Relaxed structures from a DFT study of these cases:
- an O vacancy with added 2 F near the interface of amorphous SiO2 on amorphous InGaZnO4
- an O vacancy near the interface of amorphous SiO2 on amorphous InGaZnO4

They can include metastable forms and reference structures, such as a clean host or a free molecule. Learned potentials proposed many of the starting structures, and made any amorphous part.

A periodic cell (F2Ga20In20O149Si35Zn20), relaxed in r2SCAN:
246
Lattice="11 0 0 0 11 0 0 0 26.3236" pbc="T T T"
Si 9.319 10.088 0.107
O 4.741 10.3 0.083
O 7.627 9.972 0.184
O 6.729 1.895 0.421
O 9.767 0.556 0.454
O 1.548 7.484 0.53
Zn 8.844 2.154 0.622
O 4.641 3.738 0.572
Zn 0.449 5.79 0.583
Ga 6.282 0.16 0.736
O 2.138 2.505 0.731
O 2.087 10.428 0.816
In 5.405 5.793 0.918
O 9.545 6.024 1
O 6.644 7.465 1.158
O 10.005 9.037 1.165
In 8.638 7.576 1.908
Ga 0.925 8.738 1.901
Zn 3.002 3.884 1.972
In 1.896 1.011 2.203
O 9.053 3.249 2.19
O 1.072 4.745 2.19
O 6.066 10.791 2.5
O 4.316 5.413 2.672
Zn 4.627 9.388 2.701
O 2.722 8.47 2.831
Ga 10.699 3.63 2.869
O 10.966 7.491 3.084
O 0.741 10.259 3.143
O 6.015 2.856 3.162
O 0.459 2.034 3.335
O 3.518 10.944 3.322
O 3.15 2.551 3.438
Zn 7.873 2.507 3.49
Zn 3.68 7.003 3.738
O 8.174 8.566 3.674
Ga 5.578 4.528 3.778
O 7.039 5.648 3.901
Zn 0.816 5.926 3.899
Zn 7.418 10.305 3.873
In 5.046 1.219 4.004
O 8.57 0.842 4.239
Ga 2.257 9.853 4.152
O 5.15 8.229 4.252
O 10.38 4.55 4.504
In 10.655 0.625 4.665
In 9.973 8.195 4.79
O 2.436 6.146 4.925
Zn 6.846 7.421 4.87
Ga 2.573 2.228 5.168
O 6.172 10.904 5.283
O 1.768 0.578 5.399
O 4.794 4.604 5.441
In 8.419 4.968 5.38
O 7.316 3.176 5.565
O 2.677 9.021 5.703
O 10.602 9.852 5.764
O 4.273 1.904 5.911
O 8.605 6.985 5.854
Zn 5.042 9.323 5.962
O 0.209 7.011 6.097
O 10.124 1.892 6.302
O 1.893 3.576 6.282
Zn 10.892 3.685 6.334
Ga 3.186 5.005 6.277
In 7.944 1.264 6.359
Ga 1.908 7.545 6.51
Ga 5.669 3.543 6.733
O 6.235 7.961 6.931
O 9.469 4.797 7.287
In 2.039 10.506 7.252
O 3.031 6.408 7.436
Ga 10.033 6.641 7.515
O 8.209 10.524 7.457
Ga 4.552 0.987 7.645
O 6.172 1.867 7.606
O 6.631 4.946 7.642
Zn 10.077 9.841 7.642
O 4.268 10.168 7.561
O 4.037 3.931 7.88
Ga 7.546 8.853 7.858
O 2.792 1.287 8.23
O 1.582 8.635 8.164
Zn 10.391 1.683 8.319
O 9.238 8.142 8.282
O 0.356 0.027 8.443
Ga 2.414 3.07 8.417
Zn 5.709 6.635 8.373
O 8.524 2.248 8.464
Ga 7.995 4.062 8.593
O 0.575 3.275 8.728
O 0.382 6.173 8.786
Ga 6.867 1.501 9.424
In 2.311 6.979 9.393
O 4.374 7.651 9.475
O 6.866 9.116 9.568
O 5.095 0.724 9.664
Ga 10.803 4.686 9.679
In 4.793 9.624 9.73
Zn 4.857 4.138 9.819
O 6.648 3.341 9.908
O 8.964 4.928 9.932
Zn 0.958 9.674 9.958
O 3.144 3.08 10.215
O 6.31 6.162 10.409
O 3.517 5.584 10.562
O 2.867 10.12 10.68
In 3.162 1.138 10.831
O 10.319 10.338 10.797
O 7.747 0.749 10.873
In 8.383 9.627 10.868
O 1.426 8.044 11.083
Ga 7.947 5.891 11.213
O 0.58 4.997 11.316
Ga 4.796 6.77 11.31
O 9.823 2.602 11.479
Zn 2.416 4.286 11.54
Ga 10.556 0.925 11.735
O 8.999 7.337 11.654
In 7.777 2.758 11.798
O 1.298 1.502 11.864
O 4.783 8.549 12.031
O 5.739 2.496 12.288
In 0.176 6.946 12.31
O 7.572 4.714 12.582
Zn 10.7 3.851 12.695
In 2.716 8.98 12.716
O 7.58 9.491 12.779
O 3.681 0.978 12.902
O 4.564 5.802 13.065
O 9.931 0.117 13.347
O 2.452 4.231 13.433
O 2.194 6.946 13.424
Si 5.124 1.523 13.461
Zn 8.543 7.954 13.541
Ga 5.761 9.231 13.541
Zn 7.934 0.257 13.587
O 10.33 5.549 13.607
O 5.965 0.143 13.705
O 10.457 8.466 13.659
In 5.866 4.244 13.841
O 1.377 10.292 13.794
In 1.931 1.587 13.915
Si 3.102 5.661 13.887
O 8.151 2.166 13.951
F 0.123 2.62 14.091
Si 10.814 9.969 14.128
O 6.674 7.849 14.448
O 4.043 9.2 14.512
O 4.987 2.545 14.677
Si 9.859 5.547 15.146
O 8.695 6.692 15.344
Si 8.658 2.652 15.41
O 9.33 4.087 15.445
O 6.397 5.328 15.442
O 3.454 5.603 15.477
Si 7.036 6.752 15.601
O 10.311 10.098 15.678
O 2.165 1.817 15.871
O 0.098 5.809 16.124
Si 4.007 9.569 16.113
O 9.593 1.58 16.18
F 7.362 2.918 16.248
O 5.302 10.502 16.321
O 7.806 10.764 16.438
Si 9.402 0.037 16.633
O 2.686 10.346 16.61
Si 3.598 5.02 16.989
Si 2.385 0.877 17.13
O 4.336 3.6 17.053
O 6.695 7.33 17.074
O 4.233 8.302 17.079
Si 6.441 0.033 17.306
O 2.092 4.921 17.618
Si 0.591 5.516 17.624
O 6.118 1.551 17.68
Si 5.284 7.366 17.884
Si 4.807 2.419 18.036
O 4.508 5.961 17.956
O 1.091 0.885 18.092
O 3.587 1.362 18.114
O 9.773 10.771 18.177
O 0.556 6.979 18.316
O 10.579 4.542 18.451
O 6.544 10.246 18.711
Si 10.804 0.708 19.014
O 10 2.09 19.268
O 5.692 7.903 19.373
O 5.21 3.08 19.464
O 2.576 8.029 19.646
Si 10.305 3.594 19.738
Si 1.1 7.372 19.763
Si 5.871 9.437 19.919
O 4.351 9.882 20.294
O 0.219 0.064 20.43
O 3.061 4.112 20.495
O 0.123 8.441 20.476
O 0.614 3.509 20.676
Si 4.632 3.874 20.716
O 9.088 4.145 20.686
O 1.196 6.048 20.674
O 5.264 5.358 20.91
Si 3.304 8.801 20.873
Si 1.686 4.594 21.149
O 6.699 9.66 21.283
Si 0.576 9.764 21.304
O 2.155 9.622 21.666
O 4.01 7.66 21.804
O 4.886 3.015 22.065
Si 4.985 6.404 22.111
Si 8.786 3.97 22.268
O 7.488 3.047 22.509
O 6.441 6.967 22.491
O 1.841 4.689 22.75
O 10.805 9.845 22.702
O 6.049 0.816 22.789
Si 6.722 10.342 22.773
O 8.887 8.041 22.854
Si 6.068 2.412 22.98
O 10.113 3.408 23.003
O 8.515 5.409 23.03
O 8.302 10.602 23.087
Si 7.842 6.885 23.246
O 4.327 5.545 23.348
Si 9.418 9.487 23.404
Si 2.881 5.044 23.92
O 6.054 9.395 23.878
O 5.762 2.819 24.524
Si 10.548 3.423 24.571
O 2.336 6.336 24.75
O 0.724 2.34 24.81
O 2.958 3.684 24.811
O 7.594 6.935 24.859
O 9.695 9.449 24.988
O 2.977 0.912 25.135
O 2.83 9.078 25.085
O 10.887 4.914 25.172
O 9.121 3.151 25.335
Si 2.227 2.356 25.437
In 8.703 5.255 25.642
Si 2.747 7.569 25.72
In 6.185 8.453 25.656
Si 3.144 10.467 25.908
Si 5.939 3.193 26.086
O 4.304 7.272 26.187
O 6.859 4.545 26.279

A periodic cell (F2Ga20In20O149Si35Zn20, charge +2), relaxed in r2SCAN:
246
Lattice="11 0 0 0 11 0 0 0 26.3236" pbc="T T T"
Si 9.307 10.051 0.14
O 7.616 9.928 0.223
O 4.662 10.218 0.229
O 6.705 1.841 0.381
O 9.757 0.516 0.518
Zn 0.466 5.747 0.548
O 1.561 7.421 0.531
Zn 8.812 2.108 0.585
O 4.641 3.706 0.554
Ga 6.252 0.114 0.722
O 2.125 2.454 0.724
O 1.987 10.346 0.807
In 5.413 5.74 0.916
O 9.564 5.958 1.02
O 6.655 7.407 1.174
O 10.003 9.001 1.192
Zn 2.995 3.845 1.931
In 8.644 7.523 1.897
Ga 0.919 8.733 1.852
In 1.83 0.975 2.175
O 9.04 3.202 2.164
O 1.065 4.707 2.178
O 6.033 10.816 2.503
Zn 4.556 9.409 2.58
O 4.27 5.404 2.654
Ga 10.678 3.613 2.841
O 2.697 8.463 2.821
O 10.966 7.479 3.078
O 0.7 10.248 3.148
O 5.987 2.868 3.154
O 3.461 10.937 3.292
O 0.455 2.039 3.37
O 3.124 2.543 3.422
Zn 7.835 2.503 3.453
O 8.163 8.594 3.636
Zn 3.658 6.999 3.706
Ga 5.529 4.535 3.759
Zn 0.823 5.906 3.826
Zn 7.374 10.312 3.844
O 6.983 5.672 3.863
In 4.98 1.229 3.955
Ga 2.222 9.84 4.143
O 8.541 0.844 4.232
O 5.128 8.252 4.207
O 10.344 4.55 4.473
In 10.63 0.6 4.646
Zn 6.816 7.463 4.81
In 9.96 8.19 4.758
O 2.397 6.168 4.925
Ga 2.495 2.227 5.132
In 8.395 5.005 5.314
O 6.134 10.923 5.253
O 1.73 0.559 5.407
O 4.74 4.627 5.424
O 7.303 3.216 5.538
O 2.654 9.007 5.695
O 8.521 7.021 5.769
O 10.625 9.827 5.753
O 4.203 1.917 5.865
Zn 4.983 9.342 5.914
O 0.146 6.997 6.111
In 7.907 1.284 6.311
O 10.116 1.879 6.305
O 1.827 3.575 6.277
Zn 10.834 3.697 6.279
Ga 3.129 4.996 6.273
Ga 1.867 7.522 6.461
Ga 5.635 3.57 6.681
O 6.209 8.002 6.89
O 9.422 4.851 7.264
In 1.983 10.486 7.257
O 2.961 6.4 7.442
O 8.217 10.537 7.381
O 6.107 1.879 7.497
O 4.227 10.178 7.514
Ga 4.459 1.007 7.567
O 6.573 4.99 7.597
Ga 10.052 6.647 7.571
Zn 10.053 9.802 7.589
Ga 7.511 8.897 7.836
O 3.972 3.919 7.86
O 1.484 8.635 8.142
O 2.698 1.285 8.181
Zn 10.322 1.692 8.31
Zn 5.682 6.667 8.316
O 9.191 8.136 8.251
O 8.469 2.324 8.372
Ga 2.343 3.059 8.412
O 0.242 0.005 8.511
Ga 7.973 4.132 8.496
O 0.517 3.253 8.799
O 0.348 6.162 8.858
Ga 6.729 1.577 9.272
In 2.293 7.03 9.389
O 4.376 7.677 9.431
O 6.87 9.254 9.532
O 5.014 0.78 9.559
Zn 4.763 4.195 9.742
In 4.778 9.667 9.714
O 6.544 3.39 9.827
Ga 10.79 4.678 9.759
O 8.928 4.77 9.988
Zn 0.88 9.693 9.988
O 3.088 3.085 10.227
O 6.339 6.215 10.384
O 2.777 10.148 10.512
O 7.75 0.91 10.619
O 3.507 5.619 10.587
In 8.38 9.946 10.815
In 3.174 1.13 10.857
O 10.411 10.489 11.014
O 1.405 8.073 11.072
Ga 7.961 5.923 11.194
Ga 4.819 6.824 11.258
O 0.512 4.998 11.423
In 7.879 2.833 11.499
Zn 2.347 4.323 11.527
O 9.091 7.282 11.61
O 9.884 2.549 11.785
O 4.754 8.54 12.022
Ga 10.799 0.98 12.149
O 1.557 1.617 12.213
O 6.027 2.388 12.398
In 0.202 6.99 12.373
O 4.248 0.316 12.482
O 7.609 4.669 12.52
O 7.406 9.47 12.526
In 2.794 9.118 12.702
Zn 10.545 3.969 12.892
O 4.658 5.77 13.082
Si 5.229 1.287 13.317
Zn 8.516 8.129 13.322
O 2.299 7.024 13.427
O 2.458 4.363 13.459
Ga 5.833 9.332 13.513
O 9.926 0.162 13.566
O 10.374 8.482 13.649
In 5.857 4.136 13.663
O 10.272 5.666 13.744
O 1.372 10.169 13.766
Si 3.194 5.761 13.911
O 6.291 0.277 14.059
In 2.227 2.298 14.15
O 4.361 2.37 14.187
Si 10.839 9.934 14.215
F 0.203 2.821 14.261
O 6.814 7.849 14.374
O 4.205 9.288 14.531
Zn 7.896 1.079 14.815
O 7.107 2.918 14.967
Si 9.938 5.712 15.318
O 6.775 5.356 15.415
O 3.61 5.631 15.48
Si 7.223 6.946 15.645
O 9.216 4.323 15.714
O 8.857 6.904 15.654
O 10.429 9.92 15.794
O 9.361 1.328 15.995
Si 7.671 4.038 15.962
O 2.085 2.015 16.116
O 0.298 5.793 16.142
Si 4.06 9.605 16.139
O 5.4 10.383 16.542
O 2.779 10.497 16.522
O 7.886 10.466 16.725
Si 9.489 10.877 16.707
O 4.564 3.642 16.916
Si 3.721 5.029 16.997
O 6.603 7.445 17.021
O 4.086 8.272 17.056
Si 2.499 0.953 17.222
O 6.331 1.627 17.427
Si 6.535 0.014 17.46
F 7.436 3.972 17.51
O 2.235 4.862 17.619
Si 0.743 5.497 17.663
Si 5.218 7.459 17.885
Si 5.025 2.468 17.952
O 4.602 5.974 17.979
O 3.824 1.401 18.059
O 9.984 10.742 18.227
O 1.341 0.847 18.329
O 0.72 6.968 18.331
O 10.702 4.546 18.464
O 6.495 10.556 18.996
Si 10.95 0.697 19.102
O 10.117 2.078 19.238
O 5.68 8.071 19.316
O 5.369 3.139 19.382
Si 10.396 3.578 19.734
O 2.654 8.057 19.726
Si 1.19 7.369 19.806
Si 5.853 9.528 20.048
O 3.15 4.072 20.421
O 0.259 0.058 20.544
O 0.179 8.417 20.508
O 4.346 9.925 20.489
O 0.699 3.481 20.675
Si 4.725 3.869 20.66
O 9.163 4.117 20.666
O 1.301 6.021 20.681
O 5.31 5.365 20.918
Si 3.327 8.792 21.008
Si 1.79 4.554 21.123
O 6.714 9.583 21.401
Si 0.597 9.729 21.381
O 2.155 9.56 21.807
O 4.045 7.62 21.887
O 4.963 2.978 21.986
Si 8.839 3.933 22.243
Si 5.026 6.363 22.16
O 7.545 3.005 22.48
O 6.47 6.944 22.547
O 1.946 4.62 22.722
O 6.068 0.798 22.818
O 10.801 9.812 22.762
O 8.909 8.008 22.886
Si 6.721 10.319 22.862
Si 6.115 2.396 22.951
O 10.16 3.365 22.985
O 8.556 5.365 23.017
O 8.296 10.565 23.194
Si 7.887 6.832 23.262
O 4.397 5.473 23.39
Si 9.422 9.448 23.458
Si 2.941 4.963 23.927
O 6.002 9.427 23.984
O 5.787 2.844 24.484
Si 10.566 3.359 24.555
O 0.729 2.266 24.805
O 2.982 3.592 24.804
O 2.369 6.239 24.768
O 7.642 6.874 24.881
O 9.702 9.397 25.041
O 2.829 9.005 25.093
O 2.976 0.83 25.168
O 10.898 4.847 25.173
O 9.129 3.089 25.309
Si 2.23 2.283 25.428
In 8.723 5.187 25.651
Si 2.763 7.492 25.719
In 6.217 8.367 25.668
Si 3.101 10.383 25.934
Si 5.939 3.162 26.058
O 4.321 7.22 26.196
O 6.882 4.488 26.31

A periodic cell (F2Ga20In20O149Si35Zn20, charge +4), relaxed in r2SCAN:
246
Lattice="11 0 0 0 11 0 0 0 26.3236" pbc="T T T"
Si 9.294 10.05 0.135
O 7.608 9.92 0.208
O 4.633 10.193 0.282
O 6.704 1.831 0.383
Zn 0.464 5.735 0.541
O 1.554 7.406 0.536
O 9.73 0.51 0.579
Zn 8.794 2.11 0.614
O 4.644 3.697 0.56
Ga 6.246 0.103 0.716
O 2.125 2.447 0.722
O 1.95 10.325 0.802
In 5.412 5.73 0.902
O 9.555 5.931 1.014
O 6.644 7.402 1.179
O 9.993 8.987 1.173
Ga 0.913 8.729 1.838
Zn 2.993 3.833 1.925
In 8.634 7.508 1.886
In 1.797 0.967 2.157
O 9.017 3.186 2.201
O 1.054 4.696 2.178
Zn 4.517 9.423 2.497
O 6.027 10.813 2.503
O 4.267 5.4 2.647
O 2.696 8.464 2.817
Ga 10.669 3.611 2.853
O 10.958 7.475 3.071
O 5.982 2.864 3.166
O 0.684 10.235 3.155
O 3.438 10.941 3.258
O 0.426 2.022 3.359
O 3.107 2.543 3.429
Zn 7.822 2.493 3.508
O 8.17 8.6 3.624
Zn 3.654 6.994 3.681
Ga 5.523 4.537 3.754
Zn 0.821 5.904 3.816
In 4.958 1.22 3.935
O 6.983 5.674 3.867
Zn 7.336 10.293 3.864
Ga 2.22 9.843 4.137
O 5.133 8.242 4.201
O 8.511 0.822 4.284
O 10.342 4.549 4.484
In 10.628 0.588 4.651
In 9.963 8.2 4.75
Zn 6.813 7.462 4.788
O 2.394 6.173 4.919
Ga 2.503 2.224 5.144
O 6.051 10.854 5.234
In 8.398 5.018 5.33
O 1.742 0.551 5.407
O 4.749 4.628 5.423
O 7.327 3.214 5.533
O 2.698 9.002 5.684
O 8.491 7.048 5.754
O 10.67 9.816 5.766
O 4.219 1.917 5.864
Zn 4.913 9.303 5.903
O 0.137 6.996 6.108
O 10.156 1.87 6.325
O 1.839 3.574 6.29
Zn 10.845 3.704 6.284
Ga 3.138 4.999 6.265
In 7.97 1.321 6.363
Ga 1.87 7.516 6.442
Ga 5.637 3.562 6.678
O 6.196 7.992 6.869
O 9.432 4.864 7.266
In 1.982 10.484 7.259
O 8.229 10.513 7.335
O 2.966 6.403 7.431
O 6.13 1.868 7.491
O 4.247 10.164 7.511
Ga 4.478 0.995 7.553
O 6.589 4.983 7.588
Ga 10.085 6.644 7.6
Zn 10.062 9.786 7.59
Ga 7.509 8.887 7.814
O 3.992 3.918 7.856
O 1.482 8.631 8.12
O 2.71 1.276 8.175
O 9.191 8.127 8.246
Zn 10.353 1.697 8.341
Zn 5.689 6.652 8.316
O 8.492 2.326 8.38
Ga 2.36 3.059 8.4
Ga 7.982 4.136 8.505
O 0.233 10.983 8.555
O 0.534 3.251 8.807
O 0.371 6.155 8.874
Ga 6.728 1.572 9.278
In 2.309 7.033 9.378
O 4.39 7.672 9.422
O 5.021 0.767 9.548
O 6.885 9.248 9.518
Zn 4.774 4.196 9.74
In 4.799 9.656 9.743
O 6.556 3.382 9.829
Ga 10.802 4.669 9.772
O 8.94 4.776 9.99
Zn 0.887 9.689 10.001
O 3.101 3.087 10.218
O 6.341 6.2 10.38
O 2.783 10.141 10.493
O 7.769 0.897 10.609
O 3.51 5.622 10.579
In 3.175 1.127 10.828
In 8.389 9.918 10.811
O 1.408 8.078 11.06
O 10.424 10.478 11.053
Ga 7.966 5.924 11.196
Ga 4.827 6.81 11.267
O 0.515 4.994 11.436
In 7.889 2.826 11.502
Zn 2.353 4.323 11.517
O 9.078 7.306 11.604
O 9.897 2.555 11.775
O 4.776 8.543 12.011
Ga 10.822 1.004 12.154
O 1.576 1.617 12.2
O 6.046 2.38 12.41
In 0.216 6.98 12.371
O 4.25 0.31 12.451
O 7.62 4.664 12.52
O 7.426 9.499 12.548
In 2.818 9.112 12.708
Zn 10.528 3.976 12.906
O 4.666 5.771 13.071
Si 5.217 1.28 13.299
Zn 8.527 8.133 13.333
O 2.462 4.368 13.447
O 2.31 7.026 13.409
Ga 5.837 9.327 13.526
O 9.977 0.145 13.561
O 10.393 8.472 13.629
In 5.868 4.145 13.666
O 10.261 5.672 13.745
O 1.41 10.154 13.782
Si 3.201 5.762 13.907
O 6.253 0.267 14.069
In 2.231 2.314 14.129
O 4.353 2.37 14.163
F 0.205 2.799 14.247
Si 10.881 9.904 14.218
O 6.82 7.861 14.367
O 4.21 9.284 14.539
Zn 7.772 1.1 14.918
O 7.069 2.942 15.014
Si 9.93 5.72 15.324
O 6.762 5.383 15.422
O 3.62 5.629 15.471
O 8.854 6.921 15.648
O 9.197 4.335 15.718
Si 7.22 6.968 15.652
O 10.438 9.872 15.787
O 9.418 1.277 15.851
Si 7.65 4.076 15.989
O 2.136 2.039 16.104
O 0.292 5.797 16.141
Si 4.061 9.607 16.149
O 2.782 10.512 16.523
O 5.4 10.389 16.556
O 7.881 10.524 16.696
Si 9.503 10.86 16.663
O 4.569 3.642 16.915
Si 3.724 5.03 16.993
O 6.597 7.48 17.019
O 4.076 8.28 17.069
Si 2.52 0.967 17.222
O 6.336 1.632 17.447
Si 6.53 0.018 17.483
F 7.426 4.006 17.537
O 2.236 4.862 17.604
Si 0.747 5.506 17.663
Si 5.213 7.464 17.894
Si 5.032 2.485 17.968
O 4.61 5.975 17.97
O 3.832 1.408 18.072
O 9.98 10.784 18.187
O 1.316 0.916 18.281
O 0.737 6.974 18.33
O 10.701 4.56 18.467
O 6.519 10.537 19.007
Si 10.937 0.734 19.078
O 10.093 2.103 19.233
O 5.677 8.064 19.327
O 5.369 3.159 19.393
Si 10.388 3.602 19.741
O 2.659 8.047 19.747
Si 1.188 7.371 19.813
Si 5.85 9.52 20.058
O 3.14 4.097 20.408
O 0.289 0.074 20.496
O 0.177 8.433 20.494
O 4.344 9.93 20.485
O 0.691 3.482 20.679
Si 4.713 3.893 20.664
O 9.159 4.14 20.679
O 1.273 6.026 20.697
O 5.3 5.387 20.928
Si 3.325 8.799 21.021
Si 1.781 4.56 21.125
O 6.7 9.571 21.421
Si 0.597 9.747 21.358
O 2.147 9.576 21.807
O 4.049 7.644 21.916
O 4.939 3.001 21.992
Si 5.024 6.378 22.175
Si 8.828 3.939 22.251
O 7.525 3.024 22.482
O 6.473 6.952 22.568
O 1.949 4.609 22.724
O 10.77 9.869 22.717
O 6.047 0.809 22.792
Si 6.095 2.405 22.942
O 8.919 8.02 22.897
Si 6.693 10.332 22.867
O 10.138 3.345 22.995
O 8.562 5.366 23.055
O 8.265 10.572 23.215
Si 7.896 6.845 23.27
O 4.398 5.485 23.406
Si 9.416 9.473 23.445
Si 2.947 4.951 23.927
O 5.965 9.463 24.008
O 5.778 2.831 24.485
Si 10.572 3.332 24.551
O 0.74 2.249 24.8
O 2.993 3.576 24.803
O 2.356 6.209 24.787
O 7.654 6.894 24.892
O 9.728 9.454 25.027
O 2.82 8.987 25.096
O 2.982 0.811 25.183
O 10.888 4.831 25.166
O 9.153 3.068 25.347
Si 2.241 2.269 25.424
In 8.716 5.182 25.621
Si 2.755 7.473 25.719
In 6.205 8.352 25.659
Si 3.081 10.362 25.94
Si 5.938 3.151 26.053
O 4.315 7.211 26.197
O 6.886 4.476 26.302

A periodic cell (F2Ga20In20O149Si35Zn20), relaxed in r2SCAN:
246
Lattice="11 0 0 0 11 0 0 0 26.3236" pbc="T T T"
Si 9.307 10.066 0.119
O 4.747 10.276 0.079
O 7.616 9.954 0.206
O 9.756 0.542 0.428
O 6.716 1.877 0.381
O 1.565 7.459 0.521
Zn 8.835 2.14 0.617
O 4.644 3.736 0.554
Zn 0.457 5.777 0.594
Ga 6.273 0.149 0.74
O 2.166 2.492 0.74
O 2.091 10.411 0.817
In 5.417 5.775 0.924
O 9.553 6.018 1
O 6.662 7.441 1.156
O 10.01 9.034 1.185
In 8.646 7.565 1.919
Ga 0.939 8.728 1.902
Zn 3.006 3.877 1.982
In 1.891 0.998 2.209
O 9.05 3.233 2.187
O 1.069 4.73 2.204
O 6.057 10.799 2.507
O 4.314 5.405 2.676
Zn 4.621 9.392 2.724
O 2.718 8.464 2.845
Ga 10.691 3.618 2.877
O 10.973 7.477 3.087
O 0.743 10.258 3.141
O 6.011 2.859 3.17
O 0.454 2.024 3.344
O 3.507 10.942 3.336
Zn 7.867 2.499 3.49
O 3.143 2.553 3.456
Zn 3.681 6.999 3.747
O 8.177 8.571 3.678
Ga 5.576 4.531 3.79
O 7.039 5.649 3.908
Zn 0.818 5.911 3.907
Zn 7.409 10.307 3.888
In 5.031 1.225 4.012
Ga 2.244 9.852 4.172
O 8.566 0.843 4.251
O 5.148 8.229 4.267
O 10.37 4.539 4.515
In 10.649 0.622 4.681
In 9.972 8.176 4.793
O 2.433 6.147 4.939
Zn 6.846 7.43 4.876
Ga 2.561 2.233 5.185
O 6.156 10.913 5.287
O 1.765 0.58 5.413
In 8.414 4.972 5.395
O 4.795 4.624 5.456
O 7.306 3.182 5.58
O 2.689 9.02 5.718
O 10.67 9.822 5.741
O 4.268 1.927 5.921
O 8.594 6.987 5.859
Zn 5.033 9.337 5.985
O 0.202 6.99 6.116
O 10.113 1.885 6.328
O 1.874 3.584 6.305
Ga 3.182 5.01 6.295
In 7.928 1.272 6.374
Zn 10.869 3.678 6.353
Ga 1.901 7.543 6.516
Ga 5.667 3.547 6.737
O 6.239 7.983 6.948
O 9.453 4.802 7.314
In 2.027 10.504 7.272
O 8.255 10.491 7.358
O 3.018 6.409 7.458
Ga 10.042 6.634 7.548
O 6.154 1.872 7.626
Zn 10.097 9.801 7.598
O 4.258 10.2 7.581
Ga 4.513 1.021 7.664
O 6.623 4.936 7.677
O 4.019 3.926 7.883
Ga 7.551 8.875 7.875
O 2.744 1.304 8.213
O 1.554 8.627 8.16
O 9.237 8.134 8.301
Zn 10.358 1.661 8.357
Ga 2.38 3.079 8.417
Zn 5.743 6.668 8.379
O 0.32 0.004 8.451
O 8.494 2.247 8.496
Ga 7.997 4.064 8.628
O 0.547 3.256 8.779
O 0.39 6.161 8.821
In 2.319 7.015 9.413
Ga 6.798 1.554 9.457
O 4.382 7.728 9.454
O 6.891 9.265 9.562
O 5.024 0.801 9.697
Ga 10.835 4.687 9.738
Zn 4.836 4.162 9.777
In 4.783 9.707 9.764
O 6.614 3.375 9.966
O 8.996 4.841 10.007
Zn 0.894 9.665 9.967
O 3.104 3.107 10.221
O 6.407 6.309 10.36
O 3.626 5.635 10.55
O 2.758 10.188 10.632
O 7.686 0.802 10.891
In 3.059 1.187 10.905
In 8.412 9.767 10.875
O 10.379 10.452 10.915
O 1.374 8.026 11.094
Ga 7.969 5.871 11.236
Ga 4.881 6.905 11.244
O 0.654 4.995 11.375
Zn 2.485 4.396 11.539
O 9.856 2.525 11.701
O 9.054 7.281 11.684
In 7.813 2.725 11.872
O 4.77 8.731 11.926
Ga 10.722 0.913 12.03
O 1.365 1.768 12.212
In 0.151 6.906 12.408
O 5.797 2.427 12.453
O 7.455 4.678 12.547
In 2.696 9.04 12.651
O 7.563 9.445 12.733
Zn 10.83 3.795 12.761
O 3.713 0.809 12.865
O 4.79 6.285 13.088
O 3.416 4.283 13.25
O 2.208 6.873 13.34
Si 5.114 1.357 13.492
Zn 8.498 7.897 13.528
Ga 5.744 9.162 13.512
O 9.893 10.986 13.468
O 10.119 5.444 13.62
Zn 7.938 0.139 13.693
In 5.687 4.206 13.713
O 5.996 0.047 13.813
Si 3.368 5.866 13.835
O 10.38 8.335 13.822
O 1.324 10.102 13.753
O 8.018 2.05 14.141
In 2.479 2.29 14.097
F 1.216 3.978 14.139
Si 10.82 9.843 14.229
F 10.551 2.312 14.372
O 6.679 7.815 14.435
O 4.047 9.145 14.486
O 4.659 2.354 14.68
Si 9.168 2.464 15.186
Si 9.703 5.424 15.179
O 6.288 5.217 15.349
O 8.583 6.58 15.412
O 3.489 5.749 15.453
O 9.06 3.998 15.604
Si 6.936 6.647 15.555
O 10.359 10.064 15.788
O 1.883 1.852 15.951
O 10.96 5.705 16.13
Si 3.993 9.583 16.066
O 5.305 10.482 16.326
O 9.442 1.515 16.443
O 2.684 10.405 16.506
O 7.821 10.593 16.557
Si 9.404 10.921 16.768
O 4.338 3.705 16.945
Si 3.573 5.116 16.957
O 6.578 7.233 17.017
Si 2.373 0.892 17.116
O 4.152 8.326 17.057
Si 6.432 0.113 17.258
O 6.228 1.728 17.292
O 2.062 4.931 17.522
Si 0.543 5.478 17.601
Si 4.883 2.489 17.846
O 3.703 1.389 17.93
Si 5.215 7.416 17.864
O 4.415 6.023 18.012
O 1.217 0.798 18.243
O 0.527 6.946 18.293
O 9.853 10.667 18.29
O 10.604 4.473 18.471
O 6.376 10.574 18.783
Si 10.882 0.631 19.103
O 10.065 2.012 19.319
O 5.286 3.068 19.316
O 5.712 8.06 19.277
O 2.561 8.048 19.61
Si 1.109 7.335 19.732
Si 10.351 3.527 19.76
Si 5.817 9.568 19.907
O 3.12 4.021 20.428
O 4.292 9.902 20.351
O 0.127 8.362 20.507
O 0.263 10.995 20.53
Si 4.703 3.811 20.612
O 1.286 5.988 20.595
O 0.668 3.459 20.684
O 9.132 4.088 20.697
O 5.307 5.303 20.843
Si 3.298 8.749 20.877
Si 1.764 4.541 21.102
O 6.684 9.707 21.258
Si 0.589 9.665 21.368
O 4.038 7.575 21.729
O 2.156 9.489 21.748
O 4.982 2.942 21.949
Si 5.022 6.335 22.057
Si 8.829 3.927 22.28
O 6.471 6.916 22.428
O 7.548 2.983 22.52
O 1.913 4.67 22.699
O 10.823 9.752 22.766
Si 6.735 10.316 22.777
O 6.065 0.787 22.867
O 8.888 7.992 22.852
Si 6.105 2.389 22.966
O 10.163 3.389 23.016
O 8.53 5.364 23.032
O 8.32 10.557 23.077
Si 7.842 6.836 23.233
O 4.38 5.487 23.309
Si 9.412 9.427 23.426
Si 2.926 5.018 23.894
O 6.08 9.329 23.854
O 5.76 2.865 24.484
Si 10.572 3.41 24.589
O 2.385 6.317 24.717
O 0.737 2.32 24.838
O 2.97 3.662 24.794
O 7.57 6.888 24.841
O 9.652 9.383 25.013
O 2.991 0.895 25.141
O 2.839 9.059 25.083
O 10.912 4.903 25.182
O 9.137 3.146 25.339
Si 2.247 2.341 25.444
In 8.712 5.244 25.645
Si 2.764 7.545 25.709
In 6.194 8.431 25.658
Si 3.149 10.446 25.909
Si 5.939 3.191 26.062
O 4.319 7.254 26.189
O 6.876 4.524 26.291
